Relaxed structures: Sc6MoAs2

In Sc6MoAs2, one Sc atom in 18 (12-fold site) was replaced by Mn, Lu or Ta. All runs used one cell of 27 atoms, in which the atoms and the lattice relaxed.

Sc6MoAs2 (started in P-62m), relaxed in PBEsol:
{"group": "P31m", "cell": {"a": 7.253, "c": 3.943}, "sites": [["As", "2b", "1/3", "2/3", 0.4999], ["Mo", "1a", 0, 0, 0.0001], ["Sc", "3c", 0, 0.247, 0.5], ["Sc", "3c", 0, 0.5907, 0]]}

Sc6MoAs2 (P-62m), relaxed in HSE06:
{"group": "P-62m", "cell": {"a": 7.295, "c": 4.05}, "sites": [["As", "2d", "1/3", "2/3", 0.5], ["Mo", "1a", 0, 0, 0], ["Sc", "3f", 0, 0.5926, 0], ["Sc", "3g", 0, 0.2449, 0.5]]}

Mn substituting for Sc (12-fold site) in Sc6MoAs2 (P-62m), 1 in 18, spin-polarized, relaxed in r2SCAN:
27
Lattice="7.2559 0.0039 4.0231 -3.6248 6.2783 4.0234 -3.6314 -6.2818 4.0231" pbc="T T T"
Sc -0.902 -1.498 2.007
Sc 1.748 0.032 2.007
Mn -0.87 1.508 2.001
Sc -2.197 -3.69 4.047
Sc 1.475 -2.555 4.017
Mo -0.008 0.013 4.035
Sc -2.953 0.054 3.99
Sc 4.294 0.058 4.047
Sc 1.43 2.584 3.99
Sc -2.114 3.662 3.978
As -0.001 -4.191 6.038
As -3.642 -2.128 6.03
As 3.63 -2.094 6.038
Sc -0.906 -1.554 6.041
Sc -5.441 -0.005 6.032
Sc 1.799 0.007 6.041
As -3.621 2.117 6.036
As 3.664 2.09 6.03
As -0.023 4.194 6.036
Sc 2.724 4.709 6.032
Sc -0.884 1.531 6.078
Sc 1.517 -2.628 8.099
Sc -2.991 -0.013 8.057
Mo 0.017 -0.03 8.055
Sc 1.507 2.583 8.057
Sc -0.882 1.528 10.024
Mo 0.001 -0.002 12.049

Mn substituting for Sc (12-fold site) in Sc6MoAs2 (P-62m), 1 in 18, spin-polarized, relaxed in PBEsol:
27
Lattice="7.1873 0.0111 3.9379 -3.5835 6.2069 3.937 -3.6032 -6.2188 3.9379" pbc="T T T"
Sc -0.898 -1.489 1.958
Sc 1.738 0.033 1.958
Mn -0.852 1.475 1.957
Sc 1.447 -2.507 3.926
Sc -2.943 0.041 3.901
Mo -0.052 0.09 3.894
Sc 1.436 2.569 3.901
Sc -2.076 3.596 3.889
Sc -2.173 -3.649 3.967
Sc 4.247 0.057 3.967
As -0.012 -4.144 5.905
As -3.614 -2.16 5.903
As 3.595 -2.062 5.905
Sc -0.904 -1.526 5.906
Sc -5.383 -0.026 5.913
Sc 1.774 0.02 5.906
As 3.677 2.05 5.903
As -3.594 2.084 5.915
As -0.008 4.154 5.915
Sc 2.715 4.649 5.913
Sc -0.884 1.531 5.975
Mo 3.548 -6.146 7.899
Sc 1.518 -2.629 7.934
Sc -2.961 -0.039 7.886
Mo 0.029 -0.05 7.89
Sc 1.515 2.545 7.886
Sc -0.878 1.52 9.791

Mn substituting for Sc (12-fold site) in Sc6MoAs2 (P-62m), 1 in 18, spin-polarized, relaxed in HSE06:
27
Lattice="7.2458 0.0036 4.0609 -3.6208 6.2714 4.0627 -3.626 -6.2733 4.0609" pbc="T T T"
Sc -0.896 -1.5 2.027
Sc 1.747 0.026 2.027
Mn -0.884 1.53 2.022
Sc -2.942 0.048 4.036
Sc 1.43 2.572 4.036
Sc -2.122 3.676 4.016
Sc -2.193 -3.691 4.077
Sc 1.473 -2.552 4.06
Mo 0.003 -0.006 4.077
Sc 4.293 0.054 4.077
As 0 -4.185 6.097
As -3.629 -2.105 6.086
As 3.624 -2.092 6.097
Sc -0.894 -1.546 6.099
Sc 1.785 0.001 6.099
Sc -0.877 1.519 6.122
As -3.615 2.112 6.093
As 3.638 2.09 6.086
As -0.021 4.187 6.093
Sc -2.978 -0.007 8.135
Mo 0.012 -0.021 8.129
Sc 1.495 2.575 8.135
Sc 1.505 -2.607 8.173
Sc -0.897 -1.552 10.15
Sc 1.793 0.001 10.15
Sc -0.873 1.513 10.132
Mo 0.009 -0.015 12.163

Lu substituting for Sc (12-fold site) in Sc6MoAs2 (P-62m), 1 in 18, relaxed in r2SCAN:
27
Lattice="7.3282 -0.0064 4.0288 -3.6696 6.3559 4.0288 -3.6586 -6.3496 4.0288" pbc="T T T"
Sc -0.898 -1.575 2.016
Sc 1.813 -0.01 2.016
Lu -0.917 1.587 2.017
Sc -2.141 -3.761 4.015
Sc 1.504 -2.606 4.036
Sc -2.994 -0.014 4.045
Sc 4.328 -0.026 4.015
Sc 1.51 2.586 4.045
Sc -2.183 3.781 4.036
Mo 0.018 -0.031 4.05
As 0.005 -4.238 6.045
As -3.65 -2.068 6.044
As 3.668 -2.124 6.045
Sc -0.903 1.565 6.03
As -3.662 2.121 6.04
As 3.615 2.127 6.044
As -0.006 4.232 6.04
Sc -0.898 -1.574 6.054
Sc 1.812 -0.009 6.054
Sc 1.486 -2.574 8.043
Sc -2.994 0.013 8.054
Mo -0.008 0.013 8.054
Sc 1.486 2.599 8.054
Sc -0.902 -1.56 10.06
Sc 1.802 0.001 10.06
Sc -0.904 1.565 10.084
Mo 0.012 -0.021 12.068

Lu substituting for Sc (12-fold site) in Sc6MoAs2 (P-62m), 1 in 18, relaxed in PBEsol:
27
Lattice="7.271 -0.0059 3.9535 -3.6406 6.3057 3.9535 -3.6304 -6.2998 3.9535" pbc="T T T"
Sc -0.893 -1.57 1.978
Sc 1.806 -0.012 1.978
Lu -0.909 1.575 1.98
Sc -2.124 -3.726 3.944
Sc 4.289 -0.023 3.944
Sc 1.496 -2.592 3.962
Sc -2.973 -0.011 3.966
Mo 0.022 -0.037 3.977
Sc 1.497 2.569 3.966
Sc -2.164 3.748 3.954
As 0.005 -4.206 5.935
As 3.64 -2.108 5.935
As -3.622 -2.05 5.931
Sc -0.893 -1.567 5.945
Sc 1.804 -0.01 5.945
Sc -0.898 1.556 5.912
As -3.632 2.105 5.925
As 3.586 2.112 5.931
As -0.006 4.198 5.925
Sc 1.477 -2.557 7.898
Sc -2.976 0.017 7.904
Mo -0.01 0.018 7.904
Sc 1.473 2.586 7.904
Sc -0.9 -1.552 9.868
Sc 1.794 0.003 9.868
Sc -0.899 1.557 9.9
Mo 0.014 -0.024 11.841

Lu substituting for Sc (12-fold site) in Sc6MoAs2 (P-62m), 1 in 18, relaxed in HSE06:
27
Lattice="7.321 -0.0068 4.0598 -3.6663 6.3501 4.0595 -3.6546 -6.3436 4.0598" pbc="T T T"
Sc -0.89 -1.566 2.031
Sc 1.801 -0.012 2.031
Lu -0.913 1.582 2.032
Sc -2.141 -3.771 4.043
Sc 4.336 -0.032 4.043
Sc 1.497 -2.592 4.066
Sc -2.979 -0.019 4.081
Mo 0.019 -0.033 4.082
Sc 1.506 2.571 4.081
Sc -2.19 3.792 4.069
As 0.005 -4.235 6.092
As -3.643 -2.057 6.091
As 3.665 -2.122 6.092
Sc -0.892 -1.564 6.098
Sc 1.801 -0.01 6.098
Sc -0.898 1.555 6.078
As -3.658 2.118 6.086
As 3.603 2.126 6.091
As -0.005 4.227 6.086
Sc 1.476 -2.557 8.103
Sc -2.977 0.012 8.115
Mo -0.007 0.012 8.116
Sc 1.478 2.584 8.115
Sc -0.895 -1.549 10.139
Sc 1.789 0.001 10.139
Sc -0.898 1.556 10.16
Mo 0.012 -0.021 12.161

Ta substituting for Sc (12-fold site) in Sc6MoAs2 (P-62m), 1 in 18, relaxed in r2SCAN:
27
Lattice="7.3099 0.0136 3.9861 -3.6431 6.31 3.9858 -3.6667 -6.3238 3.9861" pbc="T T T"
Sc -0.899 -1.565 1.982
Sc 1.805 -0.004 1.982
Ta -0.857 1.485 1.99
Sc -2.977 0.007 3.931
Sc 1.483 2.582 3.931
Sc -2.133 3.694 3.895
Sc -2.179 -3.726 4.044
Sc 1.492 -2.584 4.008
Mo -0.016 0.028 3.956
Sc 4.317 0.024 4.044
Sc 2.732 -4.733 5.993
As -0.016 -4.22 5.991
As -3.661 -2.152 5.976
As 3.662 -2.096 5.991
Sc -0.901 -1.542 6.008
Sc 1.786 0.009 6.008
Sc -0.911 1.578 5.968
As -3.652 2.098 5.973
As 3.694 2.095 5.976
As 0.009 4.212 5.973
Mo 3.621 -6.272 7.994
Sc 1.505 -2.607 8.036
Sc -2.997 -0.01 7.968
Mo -0.016 0.027 7.982
Sc 1.507 2.591 7.968
Sc -0.917 -1.558 9.946
Sc 1.808 0.015 9.946

Ta substituting for Sc (12-fold site) in Sc6MoAs2 (P-62m), 1 in 18, relaxed in PBEsol:
27
Lattice="7.256 0.0133 3.9123 -3.6163 6.2636 3.9119 -3.6395 -6.2773 3.9123" pbc="T T T"
Mo -0.021 0.036 0.025
Sc -0.895 -1.562 1.947
Sc 1.8 -0.006 1.947
Ta -0.866 1.5 1.954
Sc -2.118 3.668 3.834
Sc 1.483 -2.569 3.933
Sc -2.958 0.007 3.865
Mo -0.016 0.028 3.879
Sc 1.473 2.565 3.865
Sc -2.161 -3.7 3.963
Sc 4.285 0.021 3.963
Sc -0.906 1.57 5.848
Sc 2.712 -4.697 5.891
As -0.016 -4.187 5.88
As -3.633 -2.134 5.865
As 3.634 -2.08 5.88
Sc -0.898 -1.537 5.896
Sc 1.78 0.009 5.896
As -3.626 2.081 5.865
As 3.664 2.079 5.865
As 0.011 4.181 5.865
Sc -2.974 -0.009 7.819
Mo -0.015 0.027 7.834
Sc 1.495 2.571 7.819
Sc 1.496 -2.591 7.877
Sc -0.911 -1.552 9.761
Sc 1.8 0.013 9.761

Ta substituting for Sc (12-fold site) in Sc6MoAs2 (P-62m), 1 in 18, relaxed in HSE06:
27
Lattice="7.3043 0.0191 4.0134 -3.6358 6.2974 4.0137 -3.6686 -6.3161 4.0134" pbc="T T T"
Sc -0.889 -1.551 1.993
Sc 1.788 -0.005 1.993
Ta -0.843 1.461 2.008
Sc -2.135 3.698 3.911
Sc 1.484 -2.57 4.037
Sc -2.962 0.001 3.955
Mo -0.015 0.026 3.993
Sc 1.48 2.566 3.955
Sc -2.188 -3.728 4.074
Sc 4.322 0.031 4.074
Sc 2.727 -4.723 6.027
As -0.026 -4.219 6.032
As -3.657 -2.159 6.02
As 3.667 -2.087 6.032
Sc -0.906 1.57 6.014
As -3.652 2.092 6.012
As 3.698 2.087 6.02
As 0.014 4.208 6.012
Sc -0.892 -1.531 6.053
Sc 1.772 0.007 6.053
Mo 3.609 -6.251 8.039
Sc -2.985 -0.012 8.024
Mo -0.021 0.036 8.036
Sc 1.503 2.58 8.024
Sc 1.495 -2.59 8.102
Sc -0.908 -1.543 10.015
Sc 1.79 0.015 10.015
